Relaxed surfaces of Mg3PN3O (Pmn21)

Miller indices refer to the conventional cell with roughly a = 6.5 Å, b = 5.6 Å, c = 5.1 Å. A slab's termination, or an adsorbate's site, needn't be the most stable one. Unless it was free, the lattice is the bulk crystal's, which may come from another functional.

A (110) slab (18 Mg, 18 N, 6 O and 6 P atoms), relaxed in r2SCAN+rVV10:
48
Lattice="4.9021 0 0 0 8.5464 0 0 0 26.1859" pbc="T T F"
Mg 2.489 7.847 7.327
N 0.479 8.132 7.328
Mg 0.032 6.201 7.547
N 2.926 5.907 7.66
Mg 2.519 2.509 8.183
N 0.523 2.188 8.25
P 0.103 0.654 8.492
O 3.292 0.699 8.48
O 0.846 5.433 9.158
P 2.524 5.45 9.166
N 2.938 3.922 9.54
Mg 0.099 3.639 9.61
N 0.452 0.111 10.013
N 2.912 6.52 10.333
Mg 2.554 8.541 10.257
Mg 0.1 6.682 10.569
Mg 2.545 3.155 11.436
Mg 0.097 1.309 11.646
N 0.46 3.327 11.615
N 2.925 1.157 11.9
Mg 2.548 6.184 12.329
N 0.481 5.915 12.472
P 0.066 4.371 12.791
O 3.296 4.402 12.82
O 0.845 0.617 13.366
P 2.517 0.648 13.394
N 2.932 7.651 13.714
Mg 0.097 7.382 13.857
N 0.474 3.863 14.286
Mg 2.548 3.71 14.54
N 2.911 1.693 14.571
Mg 0.094 1.864 14.75
Mg 2.551 6.884 15.617
Mg 0.103 5.026 15.929
N 0.461 7.046 15.853
N 2.903 4.908 16.173
N 0.486 1.098 16.646
Mg 2.55 1.381 16.576
P 0.073 8.116 17.019
O 3.297 8.134 17.028
O 0.841 4.321 17.706
P 2.554 4.366 17.694
N 2.974 2.832 17.935
Mg 0.068 2.511 18.003
N 0.475 7.659 18.526
Mg 2.483 7.365 18.639
N 2.93 5.434 18.858
Mg 0.038 5.719 18.859

A (010) slab (12 Mg, 12 N, 4 O and 4 P atoms), relaxed in r2SCAN+rVV10:
32
Lattice="4.9021 0 0 0 6.4244 0 0 0 23.6586" pbc="T T F"
Mg 0.024 1.617 7.339
N 2.925 1.826 7.266
N 2.925 4.598 7.266
Mg 0.024 4.807 7.339
O 0.85 3.212 8.042
P 2.553 3.212 8.008
Mg 2.539 0 8.105
N 0.472 0 8.431
N 2.936 3.212 9.612
Mg 0.104 3.212 9.921
P 0.063 0 10.018
O 3.305 0 10.028
N 0.487 1.364 10.792
Mg 2.556 1.65 10.849
Mg 2.556 4.774 10.849
N 0.487 5.061 10.792
Mg 0.105 1.562 12.81
Mg 0.105 4.863 12.81
N 2.938 1.848 12.867
N 2.938 4.576 12.867
O 0.854 3.212 13.631
P 2.514 3.212 13.641
Mg 2.555 0 13.738
N 0.485 0 14.047
N 2.923 3.212 15.228
O 3.301 0 15.616
Mg 0.088 3.212 15.553
P 0.102 0 15.651
Mg 2.475 1.595 16.32
Mg 2.475 4.829 16.32
N 0.474 1.386 16.393
N 0.474 5.038 16.393

A (230) slab (42 Mg, 42 N, 14 O and 14 P atoms), relaxed in r2SCAN+rVV10:
112
Lattice="4.9021 0 0 0 22.3278 0 0 0 27.292" pbc="T T F"
Mg 0.032 3.438 7.232
N 2.94 3.118 7.305
Mg 2.493 5.072 7.349
N 0.487 5.37 7.399
O 0.838 2.344 8.649
N 2.909 0.744 8.75
P 2.539 2.315 8.657
P 0.106 6.174 8.754
O 3.298 6.214 8.757
N 0.524 7.726 8.832
Mg 2.523 8.045 8.839
Mg 0.017 0.611 8.909
N 2.929 11.381 9.018
Mg 0.036 11.679 8.952
Mg 2.492 13.345 9.054
N 0.482 13.613 9.112
N 2.912 3.155 10.027
N 0.46 5.335 10.136
Mg 0.101 3.3 10.29
Mg 2.559 5.146 10.343
O 0.851 10.656 10.411
P 2.528 10.664 10.42
P 0.109 14.459 10.444
O 3.297 14.507 10.446
Mg 2.525 16.343 10.43
Mg 2.53 21.852 10.358
Mg 0.1 8.815 10.489
N 2.941 9.098 10.493
N 0.534 16.009 10.456
Mg 0.022 20.035 10.55
N 2.907 19.819 10.582
N 0.451 21.996 10.633
N 2.916 11.5 11.767
Mg 2.553 2.359 11.875
N 0.454 13.663 11.855
P 0.049 0.486 12.002
O 3.289 0.497 12.015
N 0.474 2.056 11.959
Mg 0.099 6.137 11.986
Mg 0.106 11.61 12.028
N 2.954 17.48 12.013
O 0.852 19.016 11.972
P 2.533 19.056 11.96
Mg 2.559 13.495 12.07
Mg 0.108 17.169 12.06
N 2.932 5.922 12.197
Mg 2.548 7.972 12.181
N 0.463 8.115 12.386
N 2.926 19.845 13.328
N 0.471 22.025 13.363
N 2.932 3.525 13.54
O 0.847 5.079 13.507
P 2.521 5.106 13.545
Mg 0.103 3.231 13.628
Mg 0.1 19.964 13.576
Mg 2.552 21.833 13.59
P 0.07 8.903 13.747
Mg 2.554 10.779 13.664
Mg 0.101 14.504 13.702
Mg 2.551 16.374 13.716
O 3.298 8.931 13.785
N 0.481 10.484 13.752
N 2.922 14.313 13.929
N 0.475 16.492 13.964
N 2.914 5.894 14.906
Mg 0.097 6.038 15.111
N 0.481 8.088 15.095
Mg 0.108 0.514 15.222
Mg 2.559 19.168 15.232
Mg 2.557 2.399 15.264
Mg 2.55 7.872 15.306
N 2.925 11.953 15.334
O 0.838 13.512 15.277
P 2.5 13.523 15.29
P 0.082 17.282 15.332
O 3.303 17.321 15.32
N 0.503 18.857 15.279
N 2.905 0.346 15.437
Mg 0.102 11.651 15.417
N 0.465 2.51 15.525
N 2.902 14.341 16.659
Mg 2.473 16.302 16.742
N 0.456 16.518 16.71
N 0.49 4.912 16.799
Mg 2.551 5.194 16.803
N 2.985 20.329 16.836
O 0.846 21.83 16.846
P 2.56 21.879 16.848
P 0.076 3.345 16.872
O 3.302 3.353 16.881
Mg 0.108 8.864 16.949
Mg 0.079 14.485 16.934
Mg 0.074 19.994 16.862
Mg 2.552 10.71 17.002
N 2.911 8.675 17.156
N 0.461 10.855 17.265
N 2.933 0.397 18.18
Mg 0.041 0.665 18.238
Mg 2.487 2.33 18.34
N 0.478 2.628 18.274
Mg 2.468 13.398 18.383
Mg 0.072 5.965 18.453
N 2.975 6.283 18.46
O 0.847 7.795 18.535
P 2.558 7.836 18.538
N 0.458 13.266 18.543
P 0.088 11.695 18.635
O 3.289 11.665 18.643
N 2.939 8.64 19.893
Mg 0.042 8.938 19.943
N 0.489 10.891 19.987
Mg 2.484 10.571 20.06

A (120) slab (30 Mg, 30 N, 10 O and 10 P atoms), relaxed in r2SCAN+rVV10:
80
Lattice="4.9021 0 0 0 14.0307 0 0 0 28.0699" pbc="T T F"
N 2.942 3.526 7.292
Mg 0.035 3.854 7.255
Mg 2.496 5.463 7.563
N 0.49 5.754 7.648
N 2.911 1.011 8.483
O 0.84 2.612 8.546
Mg 0.019 0.86 8.628
P 2.541 2.583 8.551
P 0.109 6.409 9.08
O 3.301 6.45 9.086
N 0.527 7.943 9.328
Mg 2.526 8.261 9.366
Mg 2.53 13.652 9.946
N 2.914 3.276 10
N 2.906 11.612 9.968
Mg 0.021 11.822 9.952
N 0.451 13.76 10.238
Mg 0.103 3.387 10.279
N 0.462 5.425 10.363
Mg 2.561 5.215 10.546
Mg 0.104 8.835 11.101
N 2.947 9.134 11.119
O 0.85 10.672 11.269
P 2.53 10.701 11.253
P 0.052 0.396 11.686
O 3.29 0.405 11.705
Mg 2.554 2.271 11.739
N 0.477 1.962 11.794
Mg 0.102 6.013 12.292
N 2.935 5.78 12.476
Mg 2.553 7.821 12.678
N 2.925 11.329 12.706
N 0.469 7.932 12.906
Mg 0.102 11.418 12.977
N 0.471 13.504 12.963
Mg 2.55 13.276 13.157
N 2.936 3.242 13.517
Mg 0.103 2.944 13.574
O 0.852 4.789 13.678
P 2.525 4.81 13.716
P 0.074 8.543 14.354
O 3.303 8.564 14.392
Mg 2.554 10.409 14.496
N 0.485 10.111 14.553
Mg 0.099 0.077 14.913
Mg 2.553 1.935 15.093
N 2.922 13.88 15.107
N 2.92 5.421 15.164
N 0.474 2.024 15.364
Mg 0.102 5.532 15.392
N 0.484 7.573 15.594
Mg 2.553 7.34 15.778
Mg 0.103 11.083 16.331
N 2.928 11.392 16.276
O 0.839 12.948 16.364
P 2.503 12.957 16.384
P 0.079 2.653 16.817
O 3.301 2.681 16.801
N 0.496 4.22 16.95
Mg 2.555 4.519 16.969
Mg 0.11 8.138 17.524
N 2.913 7.928 17.707
Mg 2.554 9.966 17.791
N 2.902 13.624 17.832
Mg 2.472 1.531 18.118
N 0.455 1.741 18.102
N 0.463 10.078 18.069
Mg 0.079 13.732 18.124
Mg 0.075 5.092 18.703
N 2.979 5.41 18.742
O 0.849 6.904 18.984
P 2.56 6.945 18.99
Mg 2.47 12.494 19.442
O 3.291 10.742 19.524
P 0.09 10.77 19.519
N 0.46 12.342 19.587
N 2.941 7.6 20.422
Mg 0.045 7.89 20.507
Mg 2.486 9.499 20.815
N 0.491 9.827 20.778
